Relaxed structures from a DFT study of atomic H adsorbed on Ru(0001) precovered with 12.6 O per nm²

They can include metastable forms and reference structures, such as a clean host or a free molecule. Learned potentials proposed many of the starting structures, and made any amorphous part.

A slab (HO20Ru100), relaxed in rev-vdW-DF2 with the first 50 atoms held:
121
Lattice="13.5531 0 0 -6.7765 11.7373 0 0 0 20" pbc="T T F"
Ru 0 1.565 6
Ru 2.711 1.565 6
Ru 5.421 1.565 6
Ru 8.132 1.565 6
Ru 10.842 1.565 6
Ru -1.355 3.912 6
Ru 1.355 3.912 6
Ru 4.066 3.912 6
Ru 6.777 3.912 6
Ru 9.487 3.912 6
Ru -2.711 6.26 6
Ru 0 6.26 6
Ru 2.711 6.26 6
Ru 5.421 6.26 6
Ru 8.132 6.26 6
Ru -4.066 8.607 6
Ru -1.355 8.607 6
Ru 1.355 8.607 6
Ru 4.066 8.607 6
Ru 6.776 8.607 6
Ru -5.421 10.955 6
Ru -2.711 10.955 6
Ru 0 10.955 6
Ru 2.711 10.955 6
Ru 5.421 10.955 6
Ru 1.355 0.782 8.138
Ru 4.066 0.782 8.138
Ru 6.777 0.782 8.138
Ru 9.487 0.782 8.138
Ru 12.198 0.782 8.138
Ru 0 3.13 8.138
Ru 2.711 3.13 8.138
Ru 5.421 3.13 8.138
Ru 8.132 3.13 8.138
Ru 10.843 3.13 8.138
Ru -1.355 5.477 8.138
Ru 1.355 5.477 8.138
Ru 4.066 5.477 8.138
Ru 6.777 5.477 8.138
Ru 9.487 5.477 8.138
Ru -2.711 7.825 8.138
Ru 0 7.825 8.138
Ru 2.711 7.825 8.138
Ru 5.421 7.825 8.138
Ru 8.132 7.825 8.138
Ru -4.066 10.172 8.138
Ru -1.355 10.172 8.138
Ru 1.355 10.172 8.138
Ru 4.066 10.172 8.138
Ru 6.777 10.172 8.138
Ru 8.123 1.555 10.249
Ru 8.137 6.232 10.242
Ru -2.727 6.253 10.249
Ru 1.374 8.602 10.245
Ru 5.409 10.969 10.24
Ru -0.016 1.567 10.271
Ru 2.734 1.561 10.275
Ru 5.421 1.56 10.27
Ru 10.851 1.565 10.274
Ru -1.351 3.898 10.261
Ru 1.352 3.897 10.268
Ru 4.068 3.916 10.271
Ru 6.777 3.924 10.318
Ru 9.5 3.921 10.28
Ru 5.432 6.249 10.255
Ru 0.002 6.26 10.329
Ru 2.722 6.27 10.267
Ru -4.054 8.605 10.281
Ru -1.356 8.623 10.255
Ru 4.06 8.617 10.255
Ru 6.777 8.605 10.284
Ru 2.72 10.95 10.315
Ru -5.417 10.951 10.279
Ru -2.686 10.967 10.259
Ru 0.001 10.951 10.27
Ru 9.495 0.749 12.432
Ru 1.357 0.778 12.399
Ru 5.458 3.147 12.438
Ru 8.105 3.147 12.425
Ru 1.361 5.475 12.449
Ru 6.778 5.488 12.431
Ru -2.685 7.808 12.398
Ru 5.42 7.822 12.404
Ru 8.131 7.932 12.434
Ru -4.156 10.118 12.448
Ru 6.875 10.113 12.431
Ru 1.392 10.181 12.441
Ru 4.075 10.165 12.42
Ru 12.207 0.738 12.469
Ru 4.043 0.754 12.494
Ru 6.805 0.794 12.464
Ru 2.717 3.129 12.521
Ru 10.841 3.121 12.531
Ru -0.01 3.161 12.511
Ru -1.368 5.463 12.458
Ru 4.098 5.468 12.497
Ru 9.46 5.511 12.476
Ru 0.005 7.841 12.457
Ru 2.688 7.843 12.481
Ru -1.389 10.151 12.494
H 0.008 6.26 13.441
O 8.095 6.353 13.648
O 5.483 10.868 13.642
O 0.027 1.507 13.664
O 2.672 1.504 13.692
O 10.824 1.472 13.692
O 5.456 1.595 13.669
O 8.159 1.578 13.665
O -1.356 3.948 13.742
O 4.151 3.901 13.708
O 9.399 3.932 13.683
O 1.353 3.95 13.717
O -2.725 6.302 13.677
O 2.698 6.262 13.681
O 5.483 6.283 13.689
O -1.392 8.573 13.691
O 4.096 8.64 13.667
O 1.355 8.65 13.704
O -2.811 10.886 13.682
O 0.048 10.959 13.665
O 8.123 9.382 13.835

A slab (HO20Ru100), relaxed in rev-vdW-DF2 with the first 50 atoms held:
121
Lattice="13.5531 0 0 -6.7765 11.7373 0 0 0 20" pbc="T T F"
Ru 0 1.565 6
Ru 2.711 1.565 6
Ru 5.421 1.565 6
Ru 8.132 1.565 6
Ru 10.842 1.565 6
Ru -1.355 3.912 6
Ru 1.355 3.912 6
Ru 4.066 3.912 6
Ru 6.777 3.912 6
Ru 9.487 3.912 6
Ru -2.711 6.26 6
Ru 0 6.26 6
Ru 2.711 6.26 6
Ru 5.421 6.26 6
Ru 8.132 6.26 6
Ru -4.066 8.607 6
Ru -1.355 8.607 6
Ru 1.355 8.607 6
Ru 4.066 8.607 6
Ru 6.776 8.607 6
Ru -5.421 10.955 6
Ru -2.711 10.955 6
Ru 0 10.955 6
Ru 2.711 10.955 6
Ru 5.421 10.955 6
Ru 1.355 0.782 8.138
Ru 4.066 0.782 8.138
Ru 6.777 0.782 8.138
Ru 9.487 0.782 8.138
Ru 12.198 0.782 8.138
Ru 0 3.13 8.138
Ru 2.711 3.13 8.138
Ru 5.421 3.13 8.138
Ru 8.132 3.13 8.138
Ru 10.843 3.13 8.138
Ru -1.355 5.477 8.138
Ru 1.355 5.477 8.138
Ru 4.066 5.477 8.138
Ru 6.777 5.477 8.138
Ru 9.487 5.477 8.138
Ru -2.711 7.825 8.138
Ru 0 7.825 8.138
Ru 2.711 7.825 8.138
Ru 5.421 7.825 8.138
Ru 8.132 7.825 8.138
Ru -4.066 10.172 8.138
Ru -1.355 10.172 8.138
Ru 1.355 10.172 8.138
Ru 4.066 10.172 8.138
Ru 6.777 10.172 8.138
Ru 8.126 1.568 10.248
Ru -1.337 3.906 10.245
Ru 8.143 6.236 10.241
Ru 5.396 10.951 10.237
Ru -0.006 1.575 10.254
Ru 2.732 1.56 10.273
Ru 5.415 1.556 10.271
Ru 10.85 1.562 10.328
Ru 1.351 3.901 10.274
Ru 4.067 3.915 10.271
Ru 6.783 3.919 10.319
Ru 9.488 3.921 10.253
Ru -2.724 6.247 10.256
Ru 5.428 6.246 10.255
Ru 0 6.259 10.318
Ru 2.72 6.261 10.271
Ru -4.06 8.602 10.279
Ru -1.353 8.622 10.254
Ru 1.361 8.609 10.264
Ru 4.063 8.625 10.267
Ru 6.781 8.603 10.281
Ru -0.002 10.946 10.294
Ru 2.721 10.94 10.26
Ru -5.418 10.954 10.283
Ru -2.688 10.97 10.263
Ru 1.352 0.79 12.41
Ru 12.239 0.759 12.437
Ru 5.459 3.148 12.443
Ru 8.127 3.133 12.419
Ru -1.328 5.482 12.435
Ru 1.321 5.494 12.428
Ru 6.787 5.489 12.428
Ru -2.688 7.806 12.386
Ru 0.008 7.793 12.43
Ru 5.423 7.821 12.4
Ru 8.135 7.925 12.441
Ru -4.162 10.115 12.442
Ru 6.871 10.109 12.436
Ru 4.035 0.756 12.503
Ru 6.779 0.813 12.482
Ru 9.491 0.77 12.45
Ru -0.038 3.145 12.491
Ru 2.717 3.131 12.513
Ru 10.839 3.148 12.46
Ru 4.098 5.457 12.489
Ru 9.458 5.496 12.478
Ru 2.689 7.811 12.483
Ru -1.394 10.148 12.486
Ru 1.369 10.165 12.52
Ru 4.103 10.184 12.487
H 10.857 1.543 13.431
O 0.006 1.522 13.683
O 2.664 1.511 13.7
O 5.435 1.607 13.685
O 8.146 1.61 13.685
O 4.144 3.902 13.704
O 9.434 3.907 13.682
O -1.375 3.955 13.71
O 1.316 3.969 13.682
O 2.67 6.235 13.672
O -2.693 6.295 13.655
O 5.486 6.279 13.681
O 8.102 6.346 13.659
O -1.379 8.544 13.667
O 1.316 8.545 13.71
O 4.123 8.595 13.668
O -2.821 10.874 13.678
O 5.537 10.916 13.662
O -0.026 10.964 13.678
O 2.753 10.985 13.717
O 8.126 9.384 13.835

A slab (HO20Ru100), relaxed in rev-vdW-DF2 with the first 50 atoms held:
121
Lattice="13.5531 0 0 -6.7765 11.7373 0 0 0 20" pbc="T T F"
Ru 0 1.565 6
Ru 2.711 1.565 6
Ru 5.421 1.565 6
Ru 8.132 1.565 6
Ru 10.842 1.565 6
Ru -1.355 3.912 6
Ru 1.355 3.912 6
Ru 4.066 3.912 6
Ru 6.777 3.912 6
Ru 9.487 3.912 6
Ru -2.711 6.26 6
Ru 0 6.26 6
Ru 2.711 6.26 6
Ru 5.421 6.26 6
Ru 8.132 6.26 6
Ru -4.066 8.607 6
Ru -1.355 8.607 6
Ru 1.355 8.607 6
Ru 4.066 8.607 6
Ru 6.776 8.607 6
Ru -5.421 10.955 6
Ru -2.711 10.955 6
Ru 0 10.955 6
Ru 2.711 10.955 6
Ru 5.421 10.955 6
Ru 1.355 0.782 8.138
Ru 4.066 0.782 8.138
Ru 6.777 0.782 8.138
Ru 9.487 0.782 8.138
Ru 12.198 0.782 8.138
Ru 0 3.13 8.138
Ru 2.711 3.13 8.138
Ru 5.421 3.13 8.138
Ru 8.132 3.13 8.138
Ru 10.843 3.13 8.138
Ru -1.355 5.477 8.138
Ru 1.355 5.477 8.138
Ru 4.066 5.477 8.138
Ru 6.777 5.477 8.138
Ru 9.487 5.477 8.138
Ru -2.711 7.825 8.138
Ru 0 7.825 8.138
Ru 2.711 7.825 8.138
Ru 5.421 7.825 8.138
Ru 8.132 7.825 8.138
Ru -4.066 10.172 8.138
Ru -1.355 10.172 8.138
Ru 1.355 10.172 8.138
Ru 4.066 10.172 8.138
Ru 6.777 10.172 8.138
Ru -0.015 1.559 10.25
Ru 10.854 1.556 10.247
Ru -2.722 6.253 10.245
Ru 1.372 8.606 10.241
Ru 5.413 10.971 10.24
Ru 2.727 1.56 10.277
Ru 5.414 1.564 10.29
Ru 8.133 1.563 10.273
Ru -1.347 3.896 10.28
Ru 1.349 3.909 10.252
Ru 4.071 3.909 10.287
Ru 6.778 3.92 10.286
Ru 9.488 3.918 10.274
Ru 5.436 6.244 10.273
Ru 8.137 6.231 10.265
Ru 0.011 6.26 10.298
Ru 2.721 6.269 10.268
Ru -4.05 8.601 10.283
Ru -1.36 8.624 10.258
Ru 4.058 8.614 10.255
Ru 6.778 8.609 10.283
Ru 0 10.948 10.27
Ru -5.42 10.952 10.276
Ru -2.685 10.967 10.263
Ru 2.719 10.95 10.311
Ru 9.503 0.743 12.434
Ru 1.354 0.787 12.402
Ru 10.883 3.121 12.421
Ru -0.033 3.184 12.432
Ru -1.355 5.439 12.379
Ru -2.678 7.806 12.409
Ru 0.011 7.844 12.45
Ru 5.424 7.824 12.398
Ru 8.138 7.937 12.432
Ru -4.161 10.115 12.438
Ru 6.872 10.117 12.428
Ru 1.397 10.183 12.443
Ru 4.08 10.177 12.409
Ru 4.032 0.752 12.496
Ru 6.804 0.762 12.479
Ru 12.206 0.771 12.452
Ru 2.698 3.134 12.525
Ru 5.427 3.134 12.524
Ru 8.145 3.129 12.5
Ru 1.316 5.463 12.451
Ru 4.068 5.481 12.515
Ru 6.793 5.523 12.504
Ru 9.523 5.503 12.477
Ru 2.686 7.846 12.475
Ru -1.387 10.151 12.496
H 0 6.251 13.431
O 0.004 1.582 13.634
O 5.483 10.897 13.631
O 2.66 1.502 13.698
O 5.427 1.527 13.687
O 8.184 1.509 13.686
O 10.848 1.547 13.666
O 1.269 3.939 13.715
O 4.064 3.914 13.731
O 6.804 3.939 13.712
O 9.57 3.916 13.67
O -2.628 6.244 13.666
O 2.658 6.265 13.678
O 5.451 6.34 13.701
O 8.172 6.39 13.66
O -1.389 8.573 13.688
O 1.36 8.648 13.701
O 4.099 8.652 13.655
O -2.824 10.881 13.673
O 0.047 10.934 13.677
O 8.126 9.391 13.834

A slab (HO20Ru100), relaxed in rev-vdW-DF2 with the first 50 atoms held:
121
Lattice="13.5531 0 0 -6.7765 11.7373 0 0 0 20" pbc="T T F"
Ru 0 1.565 6
Ru 2.711 1.565 6
Ru 5.421 1.565 6
Ru 8.132 1.565 6
Ru 10.842 1.565 6
Ru -1.355 3.912 6
Ru 1.355 3.912 6
Ru 4.066 3.912 6
Ru 6.777 3.912 6
Ru 9.487 3.912 6
Ru -2.711 6.26 6
Ru 0 6.26 6
Ru 2.711 6.26 6
Ru 5.421 6.26 6
Ru 8.132 6.26 6
Ru -4.066 8.607 6
Ru -1.355 8.607 6
Ru 1.355 8.607 6
Ru 4.066 8.607 6
Ru 6.776 8.607 6
Ru -5.421 10.955 6
Ru -2.711 10.955 6
Ru 0 10.955 6
Ru 2.711 10.955 6
Ru 5.421 10.955 6
Ru 1.355 0.782 8.138
Ru 4.066 0.782 8.138
Ru 6.777 0.782 8.138
Ru 9.487 0.782 8.138
Ru 12.198 0.782 8.138
Ru 0 3.13 8.138
Ru 2.711 3.13 8.138
Ru 5.421 3.13 8.138
Ru 8.132 3.13 8.138
Ru 10.843 3.13 8.138
Ru -1.355 5.477 8.138
Ru 1.355 5.477 8.138
Ru 4.066 5.477 8.138
Ru 6.777 5.477 8.138
Ru 9.487 5.477 8.138
Ru -2.711 7.825 8.138
Ru 0 7.825 8.138
Ru 2.711 7.825 8.138
Ru 5.421 7.825 8.138
Ru 8.132 7.825 8.138
Ru -4.066 10.172 8.138
Ru -1.355 10.172 8.138
Ru 1.355 10.172 8.138
Ru 4.066 10.172 8.138
Ru 6.777 10.172 8.138
Ru 8.124 1.568 10.249
Ru 9.486 3.924 10.25
Ru 8.143 6.238 10.239
Ru 5.433 6.253 10.24
Ru 5.397 10.953 10.237
Ru -0.006 1.571 10.254
Ru 2.733 1.56 10.272
Ru 5.42 1.558 10.267
Ru 10.853 1.558 10.332
Ru -1.34 3.913 10.266
Ru 1.357 3.903 10.272
Ru 4.067 3.908 10.25
Ru 6.783 3.915 10.318
Ru -2.72 6.238 10.274
Ru -0.003 6.263 10.273
Ru 2.717 6.256 10.317
Ru -4.066 8.603 10.279
Ru -1.34 8.622 10.271
Ru 1.349 8.608 10.265
Ru 4.073 8.623 10.252
Ru 6.779 8.601 10.282
Ru 0 10.948 10.289
Ru 2.723 10.935 10.266
Ru -5.42 10.954 10.283
Ru -2.688 10.968 10.263
Ru 1.353 0.789 12.41
Ru 9.491 0.773 12.447
Ru 12.241 0.751 12.448
Ru 8.124 3.134 12.421
Ru 5.456 3.151 12.438
Ru 1.397 5.495 12.434
Ru 4.065 5.473 12.409
Ru 6.78 5.488 12.414
Ru -2.713 7.816 12.399
Ru 2.716 7.789 12.427
Ru 5.401 7.809 12.386
Ru 8.131 7.925 12.442
Ru -4.165 10.116 12.437
Ru 6.866 10.109 12.442
Ru 4.041 0.767 12.494
Ru 6.774 0.813 12.491
Ru -0.032 3.118 12.51
Ru 10.84 3.138 12.454
Ru 2.72 3.155 12.484
Ru -1.359 5.465 12.522
Ru 9.445 5.501 12.485
Ru 0.032 7.814 12.492
Ru -1.395 10.154 12.485
Ru 1.375 10.168 12.521
Ru 4.105 10.176 12.488
H 10.839 1.546 13.433
O 5.422 6.26 13.647
O 0.015 1.497 13.702
O 2.672 1.535 13.678
O 5.427 1.619 13.692
O 8.146 1.609 13.687
O -1.396 3.879 13.733
O 9.432 3.905 13.68
O 1.378 3.967 13.682
O 4.116 3.963 13.681
O 0.069 6.247 13.691
O -2.763 6.317 13.685
O 8.076 6.345 13.66
O -1.407 8.583 13.673
O 1.411 8.552 13.708
O 4.096 8.552 13.664
O -2.822 10.888 13.67
O 5.536 10.905 13.672
O -0.026 10.959 13.685
O 2.755 10.987 13.71
O 8.126 9.384 13.835
